Relaxed point defects in WO2F2 (Pmc21)

Each is one defect in a periodic cell, named by the atoms that it adds and removes. Nearby atoms may have rearranged, and its site needn't be the most stable one. Unless it was free, the lattice is the bulk crystal's, which may come from another functional.

Hf in place of one W atom (F20HfO20W9), loosely relaxed in r2SCAN+rVV10:
50
Lattice="6.4589 0 -7.6695 -6.4589 7.7552 0 6.4589 3.8776 7.6695" pbc="T T T"
O 5.058 0.979 -6.259
O -0.487 7.704 -5.786
F 1.91 4.154 -4.276
F 1.716 7.674 -4.307
F 4.758 3.917 -4.184
O 6.538 1.875 -3.934
W 6.559 3.621 -3.856
O -0.115 5.748 -3.938
W -0.071 7.499 -3.799
F -1.877 7.895 -3.652
O 0.302 3.795 -2.099
O 6.528 3.855 -2.105
O 6.532 7.732 -2.093
O 0.186 7.675 -2.038
F 10.8 3.97 -1.147
F -1.503 3.404 -0.353
F 4.695 3.786 -0.34
F 8.311 3.811 -0.258
F -1.767 7.664 -0.336
F 4.663 7.68 -0.328
F 0.568 1.873 -0.23
F 2.059 3.96 -0.217
Hf 12.405 4.038 -0.194
O 6.498 5.852 -0.15
F 8.297 7.767 -0.23
O 6.525 1.935 -0.149
O -0.008 5.747 -0.13
F 1.867 7.598 -0.125
O 6.413 9.751 -0.143
W 0.223 4.025 -0.02
W 6.497 4.098 -0.034
W 0.046 7.947 -0.016
W 6.466 7.98 -0.022
O 0.176 3.806 1.728
O 6.46 3.895 1.714
O -0.033 7.761 1.747
O 6.435 7.796 1.729
F 8.451 3.769 3.309
F 1.852 7.833 3.51
F 1.919 3.908 3.58
O 6.821 5.793 3.618
F -1.784 7.782 3.614
F 4.867 4.093 3.695
O 0.082 5.78 3.675
F 4.781 7.564 3.701
O 0.039 9.667 3.689
W 6.667 3.656 3.793
W 0.044 7.525 3.815
W 6.634 7.523 3.814
O 6.857 3.889 5.533

Hf in place of one W atom (F20HfO20W9, charge +2), loosely relaxed in r2SCAN+rVV10:
50
Lattice="6.4589 0 -7.6695 -6.4589 7.7552 0 6.4589 3.8776 7.6695" pbc="T T T"
O 0.344 7.573 -5.764
O 6.292 1.907 -3.982
W 0.127 7.425 -3.982
F -1.715 7.551 -4.046
F 1.721 3.564 -3.887
W 6.309 3.638 -3.915
F 4.504 3.986 -3.78
O 0.295 5.696 -3.767
F 1.837 8.001 -3.575
O 6.536 3.865 -2.067
O -0.151 7.715 -2.011
O 6.301 7.748 -2.048
O 0.766 1.764 -1.916
O -0.01 2.947 -1.944
F -1.988 3.874 -0.528
O 6.408 9.855 -0.366
F 4.557 3.727 -0.303
O 0.151 5.535 -0.324
W 0.048 7.906 -0.252
W 6.326 8.071 -0.334
W 6.359 4.094 -0.208
F 1.859 7.586 -0.221
F -4.149 7.988 -0.218
O -0.017 9.641 -0.162
Hf 0.468 0.192 -0.084
O 6.287 5.828 -0.114
W -0.238 3.889 0.025
F 8.177 3.871 0.032
F 8.106 7.704 -0.026
F 4.533 7.823 -0.013
F 1.463 3.124 0.157
F -1.659 7.386 0.21
F -0.694 1.761 0.318
O 6.208 3.727 1.711
O -0.465 3.946 1.804
O 0.277 7.708 1.79
O 6.319 7.995 1.766
O 6.081 5.804 3.269
F 1.637 3.869 3.358
W 6.315 3.701 3.51
W 0.062 7.534 3.539
W 6.375 7.514 3.458
F -1.745 7.92 3.591
F 8.092 4.177 3.653
O -0.03 5.8 3.698
O 0.063 9.747 3.787
F 4.516 3.773 3.91
F 1.825 7.819 4.019
F 4.742 8.034 4.127
O 6.353 4.432 5.539

Hf in place of one W atom (F20HfO20W9, charge -1, atomic moments summing to 0.8 μB), loosely relaxed in r2SCAN+rVV10:
50
Lattice="6.4589 0 -7.6695 -6.4589 7.7552 0 6.4589 3.8776 7.6695" pbc="T T T"
O 0.045 7.765 -5.695
F 1.836 3.911 -4.108
F 4.639 3.922 -4.147
O 0.02 5.758 -3.966
O 6.459 1.932 -3.944
W 0.017 7.514 -3.921
W 6.46 3.676 -3.845
F -1.824 7.802 -3.815
F 1.852 7.822 -3.753
O -0.01 3.918 -2.101
O 6.434 3.863 -2.094
O 6.485 7.738 -2.132
O -0.007 7.678 -1.965
F 4.622 3.806 -0.276
F 8.277 3.833 -0.308
F 1.842 4.039 -0.302
F -1.834 4.06 -0.27
F 4.656 7.64 -0.297
F 8.302 7.583 -0.287
F 11.019 3.802 -0.167
O 6.444 5.796 -0.2
O 0.02 5.918 -0.155
F -4.522 7.713 -0.207
Hf 0.022 0.078 -0.057
O 6.471 1.995 -0.129
O -0.007 2.118 -0.132
F -1.844 7.814 -0.093
F 1.886 7.82 -0.147
W 0.017 7.974 -0.09
O 6.503 9.616 -0.142
W 0.006 3.882 -0.019
W 6.453 4.043 -0.033
W 6.481 7.873 -0.044
O 6.465 3.935 1.731
O 0.021 4.018 1.744
O 0.04 7.691 1.738
O 6.478 7.704 1.73
F 4.65 3.92 3.513
F 8.292 3.944 3.514
F 4.645 7.8 3.534
F 1.829 3.912 3.571
F -1.807 7.807 3.575
F 1.861 7.798 3.581
O 0.028 9.654 3.618
O 0.016 5.774 3.698
O 6.463 5.798 3.72
W 6.474 3.646 3.768
W 0.025 7.53 3.758
W 6.466 7.55 3.807
O 6.466 3.834 5.513

Hf in place of one W atom (F20HfO20W9, charge +1, atomic moments summing to 0.8 μB), loosely relaxed in r2SCAN+rVV10:
50
Lattice="6.4589 0 -7.6695 -6.4589 7.7552 0 6.4589 3.8776 7.6695" pbc="T T T"
O 4.875 0.796 -6.266
O -0.55 7.796 -5.892
F 1.638 7.689 -4.592
F 1.868 4.172 -4.219
F 4.76 3.886 -4.129
O 6.565 1.871 -3.95
W 6.573 3.629 -3.853
O -0.125 5.801 -3.926
W 0.01 7.535 -3.715
F -1.793 7.908 -3.615
O 0.22 3.794 -2.077
O 6.586 3.836 -2.096
O 6.62 7.751 -2.075
O 0.429 7.683 -2.023
F 10.731 3.832 -1.185
F -1.664 7.654 -0.509
F 4.701 3.78 -0.381
F 4.7 7.688 -0.353
F -1.584 3.537 -0.312
F 0.35 1.851 -0.161
F 1.996 3.832 -0.225
F 8.316 3.823 -0.19
O 6.502 5.856 -0.168
F 8.327 7.746 -0.168
O 6.546 1.941 -0.115
O 0.065 5.782 -0.112
O 6.443 9.745 -0.14
W 0.179 4.051 -0.01
W 6.492 4.101 -0.05
F 1.907 7.645 0.046
W 0.084 7.956 0.046
W 6.497 7.956 -0.004
O 0.13 3.822 1.741
O 6.416 3.921 1.708
O 6.429 7.799 1.743
O -0.148 7.765 1.778
F 8.446 3.813 3.261
F 1.828 7.804 3.426
F 1.921 3.93 3.546
O 6.767 5.806 3.62
W 6.66 3.654 3.722
F 4.85 4.045 3.695
O 0.058 5.772 3.711
F 4.747 7.625 3.68
F -1.783 7.806 3.731
O 0.07 9.67 3.661
W 0.045 7.517 3.845
W 6.589 7.531 3.832
O 6.862 3.895 5.49
Hf 5.939 3.944 7.289

Ru in place of one W atom (F20O20RuW9, charge -4), loosely relaxed in r2SCAN+rVV10:
50
Lattice="6.4589 0 -7.6695 -6.4589 7.7552 0 6.4589 3.8776 7.6695" pbc="T T T"
O 0.004 7.784 -5.886
F 1.864 3.94 -4.106
F 4.61 3.982 -4.118
W 0.003 7.602 -4.141
O 6.447 1.959 -4.02
O 0.014 5.822 -4.043
W 6.455 3.728 -3.898
F 4.611 7.809 -3.886
F -1.85 7.865 -3.904
F 1.853 7.897 -3.903
O 0.014 3.871 -2.185
O 6.424 3.81 -2.116
O 0.008 7.741 -2.059
O 6.467 7.727 -2.034
F 4.596 3.729 -0.258
F 8.284 3.724 -0.302
F -1.839 4.024 -0.317
F 1.88 4 -0.325
W 0.013 7.74 -0.269
O 0.037 5.869 -0.152
F 4.599 7.643 -0.158
F -4.49 7.822 -0.17
W 6.458 7.949 -0.168
O 6.45 9.704 -0.164
O 0.006 2.052 -0.139
W 0.018 3.832 -0.066
F 10.932 3.973 -0.128
O 6.449 5.682 -0.133
F 8.318 7.645 -0.143
O -0.009 9.616 -0.141
W 6.45 3.906 -0.012
F -1.838 7.721 0.015
F 1.881 7.768 -0.004
O 6.453 7.752 1.73
O 6.465 3.784 1.762
O 0.023 3.913 1.751
O 0.024 7.72 1.857
F 1.849 3.959 3.611
F 4.606 3.957 3.585
F 8.305 3.969 3.613
O 6.452 5.807 3.629
F 4.602 7.832 3.586
O 0.013 5.803 3.73
W 0.012 7.591 3.65
W 6.462 7.58 3.688
W 6.457 3.697 3.841
F 1.871 7.823 3.793
O 0.003 9.665 3.758
O 6.441 3.899 5.585
Ru 6.452 3.97 7.514

Ru in place of one W atom (F20O20RuW9, charge -2, atomic moments summing to 1.9 μB), loosely relaxed in r2SCAN+rVV10:
50
Lattice="6.4589 0 -7.6695 -6.4589 7.7552 0 6.4589 3.8776 7.6695" pbc="T T T"
O -0.003 7.828 -5.841
F 1.841 3.976 -4.15
F 4.621 3.962 -4.059
W -0.003 7.592 -4.065
O 0.001 5.827 -4.041
O 6.451 1.944 -3.944
W 6.459 3.707 -3.867
F -1.84 7.848 -3.859
F 4.617 7.849 -3.945
F 1.832 7.859 -3.859
O 0.008 3.86 -2.179
O 6.455 3.832 -2.077
O 6.465 7.751 -2.084
O 0 7.691 -2.032
F 8.293 3.722 -0.269
F -1.843 3.898 -0.305
F 1.856 3.895 -0.301
F 4.637 3.728 -0.247
F 4.625 7.654 -0.237
F 8.303 7.672 -0.232
W 0.002 7.812 -0.202
O 6.453 9.737 -0.177
Ru -0.005 0.139 -0.126
O 0.002 2.048 -0.114
F 11.057 3.953 -0.14
O 0.007 5.76 -0.13
O 6.471 5.755 -0.146
F -4.611 7.826 -0.15
W 6.462 7.982 -0.147
O 0.002 9.596 -0.138
W 0.005 3.916 -0.018
W 6.467 4.005 -0.03
F -1.846 7.622 -0.03
F 1.854 7.631 -0.034
O 6.473 3.831 1.741
O 6.461 7.783 1.677
O 0.007 3.898 1.795
O 0.004 7.701 1.821
F 4.628 7.849 3.527
F 1.843 3.95 3.625
F 4.633 3.963 3.554
F 8.294 3.969 3.576
O 6.463 5.816 3.595
O 0.006 5.796 3.733
W 0.006 7.565 3.674
W 6.464 7.578 3.725
F 1.854 7.851 3.72
O 0.006 9.704 3.714
W 6.463 3.709 3.814
O 6.453 3.939 5.564

Ru in place of one W atom (F20O20RuW9, atomic moments summing to 1.9 μB), loosely relaxed in r2SCAN+rVV10:
50
Lattice="6.4589 0 -7.6695 -6.4589 7.7552 0 6.4589 3.8776 7.6695" pbc="T T T"
O 0.01 7.737 -5.921
F 1.822 3.944 -4.107
F 4.649 3.953 -4.102
F -1.819 7.83 -4.087
F 1.824 7.835 -4.07
O 6.459 1.918 -3.979
O 0.004 5.793 -3.986
W 0.002 7.544 -3.851
W 6.461 3.666 -3.828
O -0.002 3.848 -2.09
O 6.46 3.863 -2.074
O -0.008 7.728 -2.092
O 6.47 7.732 -2.088
F -1.812 3.756 -0.28
F 1.81 3.768 -0.28
F 4.647 3.817 -0.252
F 8.268 3.804 -0.253
F -1.812 7.658 -0.277
F 1.807 7.665 -0.28
F 4.654 7.708 -0.284
F 8.285 7.709 -0.278
O 0.002 1.892 -0.152
O 6.453 1.954 -0.139
F 11.057 3.891 -0.113
O -0.004 5.805 -0.129
O 6.467 5.844 -0.111
F -4.588 7.777 -0.125
O 6.469 9.741 -0.143
Ru 0.005 0.159 -0.005
W -0.002 4.063 -0.011
W 6.46 4.095 0.025
W -0.005 7.964 -0.013
W 6.469 7.989 -0.014
O -0.003 3.855 1.743
O -0.002 7.782 1.745
O 6.466 7.798 1.742
O 6.46 3.896 1.781
F 1.815 3.948 3.565
F 4.648 3.954 3.61
F 8.277 3.955 3.616
F -1.808 7.831 3.565
F 1.819 7.832 3.55
F 4.647 7.819 3.556
O 0.006 5.797 3.681
O 6.464 5.797 3.695
O 0.005 9.685 3.726
W 0.006 7.544 3.823
W 6.464 7.546 3.821
W 6.462 3.676 3.879
O 6.461 3.857 5.643

Ru in place of one W atom (F20O20RuW9, charge +2), loosely relaxed in r2SCAN+rVV10:
50
Lattice="6.4589 0 -7.6695 -6.4589 7.7552 0 6.4589 3.8776 7.6695" pbc="T T T"
O -0.016 7.716 -6.116
F 1.762 7.813 -4.273
F -1.787 7.856 -4.282
W 6.455 3.663 -4.166
O 6.468 1.913 -4.084
O -0.034 5.814 -4.019
F 4.646 3.941 -3.915
F 1.826 4.019 -3.87
W -0.017 7.56 -3.85
O -0.002 3.922 -2.053
O 6.455 3.888 -2.105
O 6.444 7.747 -2.053
O -0.012 7.76 -2.113
W 6.463 4.088 -0.351
W -0.005 4.147 -0.275
F -1.794 7.685 -0.287
F 1.8 7.714 -0.292
O -0.039 1.858 -0.179
F 11.09 3.732 -0.186
O 6.467 5.837 -0.193
O 0.024 5.869 -0.157
F 8.298 7.67 -0.154
O 6.453 1.983 -0.147
F 1.765 3.648 -0.081
F -1.792 3.717 -0.086
F 8.268 3.81 -0.063
F -4.634 7.682 -0.149
F 4.647 7.687 -0.104
W 6.474 7.94 -0.133
O 6.487 9.68 -0.137
F 4.662 3.821 -0.033
W 0.002 8.002 0.001
O -0.009 3.887 1.731
O 6.49 3.887 1.782
O 6.498 7.714 1.779
O 0.002 7.806 1.767
W 6.487 3.681 3.513
W 6.482 7.558 3.61
F 1.804 7.839 3.618
F -1.82 7.861 3.599
F 1.8 3.974 3.75
O -0.021 5.826 3.665
O 6.52 5.816 3.729
O 0.002 9.695 3.677
W -0.011 7.562 3.792
F 4.659 7.799 3.762
F 4.716 4.001 3.931
F 8.261 3.945 3.952
O 6.474 3.823 5.772
Ru 6.452 4.044 7.497

Ru in place of one W atom (F20O20RuW9, charge -3, atomic moments summing to 1 μB), loosely relaxed in r2SCAN+rVV10:
50
Lattice="6.4589 0 -7.6695 -6.4589 7.7552 0 6.4589 3.8776 7.6695" pbc="T T T"
O 0.006 7.795 -5.862
F 1.857 3.944 -4.108
F 4.621 3.98 -4.125
W 0.003 7.591 -4.125
O 6.45 1.959 -4.016
O 0.013 5.822 -4.039
W 6.457 3.72 -3.892
F 4.618 7.82 -3.873
F -1.841 7.859 -3.88
F 1.842 7.886 -3.871
O 0.009 3.875 -2.183
O 6.435 3.815 -2.116
O 0.002 7.743 -2.05
O 6.467 7.727 -2.027
F 4.612 3.731 -0.268
F 8.289 3.725 -0.304
F -1.839 4.012 -0.305
F 1.868 3.997 -0.315
W 0.007 7.763 -0.264
O 0.023 5.855 -0.159
F 4.612 7.623 -0.152
F -4.548 7.811 -0.166
W 6.459 7.94 -0.166
O 6.45 9.699 -0.162
O 0.004 2.076 -0.142
W 0.014 3.874 -0.067
F 10.99 3.948 -0.13
O 6.458 5.698 -0.136
F 8.308 7.635 -0.14
O -0.005 9.614 -0.14
W 6.457 3.926 -0.016
F -1.843 7.71 0.016
F 1.868 7.739 -0.002
O 0.019 3.934 1.741
O 6.455 7.749 1.724
O 6.47 3.792 1.751
O 0.016 7.717 1.857
F 4.618 3.948 3.558
F 1.845 3.959 3.593
F 8.299 3.961 3.586
O 6.453 5.802 3.623
W 0.011 7.58 3.646
F 4.608 7.836 3.577
O 0.013 5.804 3.731
W 6.461 7.571 3.69
O 0.005 9.673 3.749
W 6.459 3.694 3.829
F 1.862 7.832 3.799
O 6.443 3.91 5.565
Ru 6.452 3.981 7.517

Ru in place of one W atom (F20O20RuW9, charge -1, atomic moments summing to 2.8 μB), loosely relaxed in r2SCAN+rVV10:
50
Lattice="6.4589 0 -7.6695 -6.4589 7.7552 0 6.4589 3.8776 7.6695" pbc="T T T"
O -0.005 7.79 -5.836
F 1.836 3.972 -4.148
F 4.635 3.96 -4.104
O 6.447 1.939 -3.956
O 0.006 5.823 -3.997
W -0.002 7.574 -4.032
W 6.457 3.693 -3.853
F -1.833 7.841 -3.838
F 1.825 7.858 -3.842
O 0.009 3.829 -2.168
O 6.46 3.854 -2.086
O 6.469 7.753 -2.09
O 0.001 7.734 -2.013
F -1.831 3.809 -0.333
F 1.833 3.802 -0.316
F 4.647 3.777 -0.262
F 8.281 3.763 -0.272
O 0.005 5.76 -0.152
F 4.63 7.671 -0.239
F 8.303 7.687 -0.234
W 0.002 7.904 -0.182
O 6.459 9.749 -0.17
Ru -0.005 0.146 -0.098
O -0.007 1.944 -0.135
O 6.458 1.906 -0.128
F 11.053 3.915 -0.12
O 6.472 5.801 -0.14
F -4.604 7.8 -0.122
W 6.466 7.989 -0.144
W -0.001 3.997 -0.045
W 6.467 4.059 -0.008
F -1.829 7.618 -0.034
F 1.836 7.627 -0.037
O -0.006 3.855 1.732
O 6.464 7.798 1.681
O 6.469 3.868 1.757
O 0.004 7.732 1.811
F 4.639 7.846 3.528
F 1.824 3.94 3.561
F 4.639 3.958 3.573
F 8.289 3.963 3.586
O 6.465 5.801 3.602
O 0.01 5.787 3.689
W 0.009 7.551 3.676
W 6.466 7.556 3.723
F -1.833 7.844 3.717
F 1.849 7.849 3.708
O 0.006 9.708 3.714
W 6.463 3.699 3.83
O 6.457 3.922 5.596

Ru in place of one W atom (F20O20RuW9, charge +1, atomic moments summing to 0.9 μB), loosely relaxed in r2SCAN+rVV10:
50
Lattice="6.4589 0 -7.6695 -6.4589 7.7552 0 6.4589 3.8776 7.6695" pbc="T T T"
O -0.015 7.748 -6.112
F -1.802 7.848 -4.254
F 1.781 7.803 -4.256
W 6.458 3.654 -4.151
O 6.471 1.905 -4.068
O -0.035 5.798 -4.058
F 4.647 3.931 -3.882
F 1.831 4.001 -3.911
W -0.014 7.548 -3.897
O -0.005 3.913 -2.083
O 6.463 3.864 -2.07
O -0.003 7.726 -2.147
O 6.445 7.73 -2.062
W -0.004 4.076 -0.284
W 6.469 4.059 -0.313
F -1.798 7.641 -0.311
F 1.806 7.671 -0.304
Ru -0.004 0.22 -0.176
O 6.45 1.926 -0.152
O -0.036 1.976 -0.189
F 11.042 3.954 -0.198
O 0.018 5.819 -0.169
O 6.475 5.805 -0.169
F 8.297 7.664 -0.184
F -4.586 7.9 -0.152
F -1.829 3.845 -0.063
F 1.812 3.798 -0.058
F 4.647 7.666 -0.143
W 6.474 7.953 -0.124
O 6.48 9.681 -0.14
F 4.666 3.784 0
F 8.267 3.758 -0.015
W -0.002 7.941 -0.019
O -0.007 3.879 1.758
O 6.483 3.855 1.827
O 6.493 7.71 1.767
O -0.002 7.76 1.756
W 6.481 3.661 3.571
W 6.477 7.55 3.616
F -1.826 7.83 3.587
F 1.806 7.82 3.601
O -0.017 5.809 3.682
O 6.515 5.81 3.715
F 4.645 7.783 3.718
O -0.004 9.668 3.704
F 1.806 3.962 3.776
W -0.012 7.548 3.791
F 8.275 3.932 3.927
F 4.694 3.989 3.912
O 6.477 3.846 5.758

V in place of one W atom (F20O20VW9, charge +1), loosely relaxed in r2SCAN+rVV10:
50
Lattice="6.4589 0 -7.6695 -6.4589 7.7552 0 6.4589 3.8776 7.6695" pbc="T T T"
O 6.474 1.21 -6.758
O 0.04 7.754 -6.028
F 4.667 3.995 -4.115
O -0.014 5.884 -4.064
F -1.804 7.943 -4.138
F 1.806 7.908 -4.066
O 6.477 1.968 -4.015
F 1.809 4.051 -4.025
W 6.477 3.717 -3.845
W -0.008 7.625 -3.819
O -0.047 3.901 -2.056
O 6.494 3.886 -2.091
O -0.045 7.745 -2.074
O 6.506 7.751 -2.063
F -4.733 7.561 -0.51
F 11.162 3.697 -0.441
F 8.308 3.749 -0.277
F 4.68 3.896 -0.276
F -1.862 7.714 -0.266
O 6.42 1.998 -0.163
F -1.695 3.382 -0.216
F 1.666 3.469 -0.249
O 6.575 5.839 -0.153
O -0.08 5.861 -0.154
F 4.693 7.591 -0.239
F 1.745 7.679 -0.244
F 8.333 7.72 -0.239
O 6.444 9.654 -0.111
W -0.031 4.134 -0.012
W 6.507 4.085 -0.018
W 6.504 7.884 0.02
W -0.058 8.014 0.015
O 6.496 3.918 1.741
O -0.009 3.966 1.732
O 6.507 7.756 1.771
O -0.064 7.858 1.764
F 1.82 4.007 3.517
F 4.648 4.029 3.482
F 1.795 7.91 3.522
F 8.271 4.021 3.565
F -1.809 7.893 3.628
F 4.647 7.906 3.552
O 0.007 5.847 3.689
O 6.462 5.884 3.673
W 6.453 3.753 3.792
W 6.453 7.622 3.84
O -0.008 9.764 3.781
W 0.002 7.59 3.853
O 6.414 4.073 5.56
V -0.012 11.497 7.409

V in place of one W atom (F20O20VW9, charge +3), loosely relaxed in r2SCAN+rVV10:
50
Lattice="6.4589 0 -7.6695 -6.4589 7.7552 0 6.4589 3.8776 7.6695" pbc="T T T"
O 0.33 7.767 -6.067
F -1.676 7.961 -4.446
F 1.905 4.142 -4.335
W 6.55 3.716 -4.217
O 6.616 1.978 -4.115
O -0.014 5.827 -4.063
F 1.874 7.802 -3.977
W 0.049 7.581 -3.903
F 4.786 3.926 -3.731
O -0.152 7.775 -2.16
O 6.763 3.877 -2.085
O 0.384 3.983 -2.107
O 6.412 7.657 -2.026
O 4.371 9.551 -1.239
F -1.621 3.724 -0.36
W 6.71 3.738 -0.356
F 1.746 7.877 -0.404
W 0.189 4.067 -0.288
F 4.618 6.991 -0.252
O 5.169 9.495 -0.319
O 6.398 1.984 -0.201
O -0.067 5.892 -0.221
F -1.889 7.877 -0.219
O 0.451 2.131 -0.138
F 4.982 4.31 -0.08
O 7.097 5.814 -0.108
F 7.742 8.661 -0.138
F 8.507 3.647 0.031
F 11.101 4.507 0.05
W 6.391 7.408 -0.036
W -0.066 7.777 -0.038
V -0.111 0.542 0.108
F 1.986 4.237 0.059
O -0.051 3.946 1.688
O 6.268 7.657 1.75
O 0.038 7.774 1.7
O 6.643 3.88 1.839
F -1.73 8.009 3.545
W 6.736 3.7 3.56
F 1.89 4.084 3.595
O -0.016 5.854 3.634
F 1.839 7.81 3.605
O 6.772 5.869 3.729
W 6.607 7.605 3.683
O 0.186 9.722 3.737
W 0.032 7.581 3.858
F 4.782 7.721 3.886
F 8.46 3.947 4.098
F 5.124 4.063 4.372
F 0.498 11.207 6.454

V in place of one W atom (F20O20VW9, atomic moments summing to 0.8 μB), loosely relaxed in r2SCAN+rVV10:
50
Lattice="6.4589 0 -7.6695 -6.4589 7.7552 0 6.4589 3.8776 7.6695" pbc="T T T"
O 0.022 7.863 -5.956
F 1.823 3.957 -4.062
F 4.645 3.955 -4.103
F -1.815 7.835 -4.114
F 1.814 7.843 -4.07
O 6.455 1.916 -4.015
O 0.003 5.827 -4.021
W 6.461 3.675 -3.849
W -0.004 7.572 -3.816
O -0.008 3.837 -2.071
O 6.475 3.831 -2.097
O -0.026 7.729 -2.066
O 6.477 7.745 -2.048
F -1.824 3.776 -0.293
F 1.803 3.82 -0.277
F 4.66 3.815 -0.279
F 8.287 3.789 -0.274
F 11.209 3.8 -0.27
F -4.727 7.669 -0.296
F 1.791 7.667 -0.252
F -1.833 7.687 -0.245
F 4.663 7.687 -0.246
F 8.297 7.709 -0.238
O 6.454 1.951 -0.123
O -0.032 5.834 -0.118
O 6.489 5.829 -0.133
V 0.014 0.189 -0.041
O 0.016 1.909 -0.039
W -0.016 4.087 -0.025
W 6.476 4.084 0.007
W -0.019 7.963 0.03
W 6.478 7.98 0.029
O 6.469 9.716 -0.038
O -0.021 3.865 1.732
O 6.469 3.897 1.754
O -0.015 7.782 1.782
O 6.475 7.752 1.788
F 1.814 3.948 3.534
F 4.651 3.933 3.554
F 8.28 3.94 3.565
F -1.814 7.81 3.608
F 1.821 7.805 3.577
F 4.647 7.83 3.586
O 0.003 5.797 3.717
O 6.465 5.797 3.692
O 0.008 9.661 3.735
W 6.463 7.536 3.824
W 6.465 3.662 3.857
W 0.006 7.553 3.869
O 6.456 3.905 5.585

V in place of one W atom (F20O20VW9, charge +2, atomic moments summing to 0.8 μB), loosely relaxed in r2SCAN+rVV10:
50
Lattice="6.4589 0 -7.6695 -6.4589 7.7552 0 6.4589 3.8776 7.6695" pbc="T T T"
O 0.309 7.675 -5.867
F -1.759 7.931 -4.277
W 6.45 3.654 -4.156
O 6.559 1.916 -3.978
F 1.666 3.955 -3.874
O -0.107 5.816 -3.931
W -0.009 7.551 -3.843
F 1.825 7.737 -3.791
F 4.669 3.885 -3.719
O -0.161 3.792 -2.05
O 6.624 3.962 -2.081
O -0.201 7.75 -2.031
O 6.216 7.875 -2.05
O 1.371 0.787 -1.529
F 4.558 3.772 -0.375
W 6.357 4.183 -0.362
W -0.187 4.031 -0.297
F 1.764 7.617 -0.285
W 6.215 8.044 -0.275
O 6.462 1.966 -0.174
O -0.089 5.759 -0.167
O 6.27 5.937 -0.215
F -0.41 1.42 -0.05
F -1.963 3.631 -0.065
F 8.043 7.902 -0.087
W -0.03 7.992 -0.126
O 6.162 9.857 -0.136
F 1.527 3.384 -0.044
F -1.845 7.718 0.023
F 4.416 7.778 -0.006
V -5.943 7.617 0.14
F 8.101 3.949 0.208
F -4.332 7 0.18
O 6.026 3.874 1.7
O -0.179 3.805 1.761
O 0.108 7.764 1.768
O 6.294 7.799 1.765
W 6.395 3.71 3.399
F 8.204 4.047 3.419
W 6.32 7.546 3.532
F 1.788 4.077 3.603
O 6.337 5.794 3.602
W -0.051 7.584 3.601
F -1.861 7.932 3.621
O 0.031 9.724 3.593
O -0.11 5.85 3.655
F 4.515 7.845 3.8
F 1.739 7.806 3.971
F 4.766 3.894 4.252
O 6.923 3.842 5.686

V in place of one W atom (F20O20VW9, charge -2, atomic moments summing to 0.9 μB), loosely relaxed in r2SCAN+rVV10:
50
Lattice="6.4589 0 -7.6695 -6.4589 7.7552 0 6.4589 3.8776 7.6695" pbc="T T T"
O -0.001 7.83 -5.793
F 1.836 3.933 -4.113
F 4.629 3.973 -4.043
O 0.001 5.769 -4.018
W -0.004 7.545 -3.96
F -1.858 7.819 -3.96
O 6.455 1.945 -3.917
F 1.85 7.83 -3.948
W 6.464 3.691 -3.845
O 0 3.836 -2.11
O 6.47 3.879 -2.074
O -0.011 7.69 -2.092
O 6.478 7.768 -2.123
F 8.305 3.744 -0.262
F 4.647 3.757 -0.257
F -1.851 3.864 -0.266
F 1.847 3.883 -0.252
F 4.65 7.662 -0.321
F 8.294 7.69 -0.294
F 11.18 3.863 -0.191
F -1.859 7.64 -0.231
F 1.845 7.626 -0.243
F -4.731 7.735 -0.196
O 0.005 9.631 -0.177
O -0.012 5.765 -0.137
O 6.483 5.775 -0.14
W -0.007 7.855 -0.105
O 6.455 9.707 -0.09
V -0.003 0.247 0.04
O 0.002 2.051 -0.024
W -0.004 3.95 0.029
W 6.477 4.025 -0.013
W 6.468 7.98 -0.043
O 6.473 3.848 1.742
O 0 7.736 1.717
O 6.459 7.738 1.719
O -0.004 3.94 1.826
F 1.844 7.847 3.537
F 1.842 3.962 3.619
F 4.635 3.959 3.56
F 8.286 3.974 3.583
O 6.456 5.814 3.644
F -1.824 7.842 3.554
F 4.626 7.811 3.554
O 0.011 5.831 3.714
O 0.008 9.701 3.718
W 0.01 7.587 3.765
W 6.46 7.574 3.807
W 6.461 3.712 3.87
O 6.449 3.942 5.589

P in place of one O atom (F20O19PW10, charge -1), loosely relaxed in r2SCAN+rVV10:
50
Lattice="6.4589 0 -7.6695 -6.4589 7.7552 0 6.4589 3.8776 7.6695" pbc="T T T"
O 0.196 7.686 -5.949
F 5.009 0.527 -4.097
F 5.051 3.262 -4.074
F 1.931 6.817 -4.116
P 7.969 1.906 -4.015
F 1.632 4.086 -3.987
O -0.416 5.751 -4.008
O 5.855 5.872 -3.999
W 6.833 3.742 -3.831
W 0.181 7.426 -3.846
O -0.25 3.823 -2.074
O 0.23 7.648 -2.099
O 6.248 7.731 -2.071
O 6.627 3.953 -1.993
F 1.792 3.938 -0.473
F -1.817 7.783 -0.525
F -4.573 7.569 -0.382
F 4.682 3.731 -0.261
F 8.195 7.717 -0.334
O 6.556 1.928 -0.18
F 11.167 3.921 -0.191
O -0.139 5.83 -0.172
F 4.542 7.693 -0.177
O 6.389 9.711 -0.184
O 0.172 1.947 -0.086
F 8.354 3.878 -0.074
W 6.5 4.101 -0.064
O 6.424 5.866 -0.083
W 0.096 0.187 -0.032
F -1.806 3.645 -0.02
W 0.002 4.081 0.014
F 1.784 7.561 -0.037
W -0.036 7.946 -0.012
W 6.376 7.958 -0.009
O 6.443 3.875 1.743
O -0.281 7.802 1.727
O 0.221 3.99 1.753
O 6.411 7.823 1.753
F 1.528 7.61 3.526
F 4.453 7.606 3.479
F 4.62 3.934 3.587
F 8.295 3.971 3.575
O 6.441 5.815 3.646
F -2.053 8.179 3.603
F 1.812 4.915 3.651
O 0.012 9.7 3.691
W 6.461 3.691 3.775
W -0.305 7.569 3.833
W 6.279 7.555 3.834
O 6.46 3.909 5.556
